Relaxed point defects in Hf3Zn3N (Fd-3m)

Each is one defect in a periodic cell, named by the atoms that it adds and removes. Nearby atoms may have rearranged, and its site needn't be the most stable one. Unless it was free, the lattice is the bulk crystal's, which may come from another functional.

One interstitial Cl atom (ClHf48N16Zn48), relaxed in r2SCAN with the lattice free:
113
Lattice="0.0001 0.0001 -11.97 11.97 -0.0001 -0.0001 0.0001 -11.97 0.0001" pbc="T T T"
Zn 3.016 -8.957 -11.956
N 8.991 -8.985 -11.969
N 2.988 -2.982 -11.969
Zn 2.487 -11.446 -11.465
Zn 0.527 -9.486 -11.465
Zn 8.458 -5.474 -11.462
Zn 6.499 -3.515 -11.462
Hf 10.484 -7.49 -11.267
Hf 4.483 -1.489 -11.267
Hf 5.291 -10.478 -10.462
Hf 7.499 -8.254 -10.462
Hf 1.495 -6.682 -10.462
Hf 3.719 -4.474 -10.462
Hf 11.224 -4.474 -10.463
Hf 7.499 -0.749 -10.463
Hf 9.742 -10.485 -10.445
Hf 1.488 -2.232 -10.445
Hf 4.488 -7.486 -9.703
Hf 10.466 -1.507 -9.71
Zn 0.538 -11.435 -9.54
Zn 2.495 -9.478 -9.545
Zn 6.499 -5.474 -9.503
Zn 8.438 -3.535 -9.523
Zn 11.967 -8.922 -9.051
Zn 3.051 -0.006 -9.051
N 8.949 -11.943 -9.013
N 5.993 -8.985 -8.97
N 2.988 -5.98 -8.97
Zn 8.968 -6.001 -8.993
N 0.031 -3.024 -9.013
Zn 5.972 -3.005 -8.993
Zn 9.502 -8.447 -8.46
Zn 11.443 -6.488 -8.465
Zn 3.527 -2.472 -8.46
Zn 5.485 -0.531 -8.465
Hf 7.517 -10.485 -8.22
Hf 1.488 -4.456 -8.22
Hf 10.486 -11.201 -7.475
Hf 4.47 -9.734 -7.471
Hf 2.239 -7.503 -7.471
Hf 6.695 -7.49 -7.478
Hf 4.483 -5.279 -7.478
Hf 10.466 -3.722 -7.495
Hf 0.772 -1.487 -7.475
Hf 8.251 -1.507 -7.495
N 10.52 -1.453 -7.442
Hf 1.512 -10.461 -7.034
Hf 7.499 -4.474 -6.738
Zn 11.423 -8.465 -6.539
Zn 9.496 -6.488 -6.519
Zn 5.485 -2.477 -6.519
Zn 3.508 -0.551 -6.539
N 3.037 -8.937 -6.004
Zn 8.911 -8.922 -5.995
Zn 0 -5.989 -5.992
N 5.992 -5.981 -5.988
Zn 3.051 -3.063 -5.995
N 8.949 -3.025 -5.961
Zn 5.984 -0.004 -5.992
Zn 8.422 -11.435 -5.453
Zn 6.496 -9.486 -5.465
Zn 2.487 -5.477 -5.465
Zn 0.538 -3.551 -5.453
Hf 4.486 -7.488 -5.231
Hf 10.486 -1.487 -5.22
Cl 1.358 -10.615 -4.633
Hf 3.893 -10.464 -4.482
Hf 10.927 -10.461 -4.479
Hf 1.509 -8.08 -4.482
Hf 7.5 -6.683 -4.496
Hf 5.291 -4.474 -4.496
Hf 9.742 -4.456 -4.503
Hf 7.517 -2.232 -4.503
Hf 1.512 -1.046 -4.479
Hf 10.49 -7.503 -3.753
Hf 4.47 -1.483 -3.753
Zn 6.496 -11.446 -3.504
Zn 8.416 -9.478 -3.496
Zn 0.527 -5.477 -3.504
Zn 2.495 -3.557 -3.496
Zn 6.006 -8.957 -2.975
N 11.957 -8.937 -2.955
Zn 3.016 -5.968 -2.975
N 8.991 -5.98 -3.004
N 5.993 -2.982 -3.004
N 3.036 -0.016 -2.955
Zn 11.967 -3.063 -2.94
Zn 8.91 -0.007 -2.94
Zn 5.485 -6.489 -2.468
Zn 9.502 -2.472 -2.465
Zn 11.422 -0.551 -2.483
Zn 3.542 -8.431 -2.449
Hf 7.499 -4.474 -2.273
Hf 1.509 -10.464 -2.098
Hf 4.486 -11.213 -1.506
Hf 10.49 -9.734 -1.522
Hf 0.76 -7.488 -1.506
Hf 8.258 -7.486 -1.504
Hf 10.484 -5.279 -1.508
Hf 4.488 -3.715 -1.504
Hf 2.239 -1.483 -1.522
Hf 6.694 -1.489 -1.508
Hf 7.5 -10.478 -0.701
Hf 1.495 -4.474 -0.701
Zn 5.485 -8.45 -0.507
Zn 3.523 -6.489 -0.507
Zn 11.443 -2.477 -0.506
Zn 9.496 -0.531 -0.506
N 0.004 -5.981 0.001
Zn 5.992 -5.982 0
Zn 8.968 -3.005 -0.019
Zn -0.001 -0.004 -0.008
N 5.992 0 0.001
